Relaxed point defects in Ca2SbI (R-3m)

Each is one defect in a periodic cell, named by the atoms that it adds and removes. Nearby atoms may have rearranged, and its site needn't be the most stable one. Unless it was free, the lattice is the bulk crystal's, which may come from another functional.

One interstitial H atom (Ca24HI12Sb12, charge +1), relaxed in r2SCAN:
49
Lattice="-9.2508 2.6705 -7.5367 -2.3127 -9.3467 -7.5367 -11.5635 1.3352 7.5367" pbc="T T T"
I -11.578 -3.983 -11.338
Ca -11.521 -6.556 -9.236
Ca -6.951 -6.666 -9.109
Ca -13.902 -2.654 -9.11
Ca -9.268 -2.671 -9.099
Sb -13.87 -5.372 -7.554
Sb -18.508 -5.33 -7.568
Sb -11.594 -1.341 -7.554
Sb -9.273 -5.353 -7.545
Ca -4.632 -8.004 -6.003
Ca -20.828 -4.005 -6.02
Ca -16.217 -3.988 -6.014
Ca -11.576 -4 -5.983
Ca -6.95 -3.999 -6.001
Ca -13.897 0.009 -5.992
Ca -9.279 0.003 -6.005
Ca -9.194 -7.984 -5.943
I -16.233 -6.665 -3.784
I -11.594 -6.694 -3.816
I -6.937 -6.662 -3.778
I -18.525 -2.675 -3.788
I -13.91 -2.68 -3.808
I -4.636 -2.663 -3.799
I -9.267 -2.643 -3.777
I -16.224 1.343 -3.809
I -11.562 1.34 -3.763
I -6.953 1.351 -3.79
Ca -6.855 -1.309 -1.679
Ca -13.898 -5.34 -1.581
Ca -9.276 -5.329 -1.595
Ca -11.643 -1.38 -1.639
Ca -16.216 -1.333 -1.583
Ca -2.327 -1.337 -1.566
Ca -18.512 2.677 -1.58
Ca -13.896 2.676 -1.596
Sb -16.207 -4 -0.026
Sb -11.582 -3.994 -0.027
Sb -6.999 -3.93 -0.024
Sb -18.524 0.006 -0.024
Sb -13.882 0.003 -0.038
Sb -9.252 -0.027 -0.022
Sb -4.643 0.007 -0.015
H -10.125 1.562 0.021
Ca -13.905 -2.668 1.528
Ca -16.209 1.342 1.515
Ca -9.332 -2.74 1.635
Ca -11.715 1.342 1.656
I -11.59 -1.334 3.745
Sb -11.578 1.339 7.51
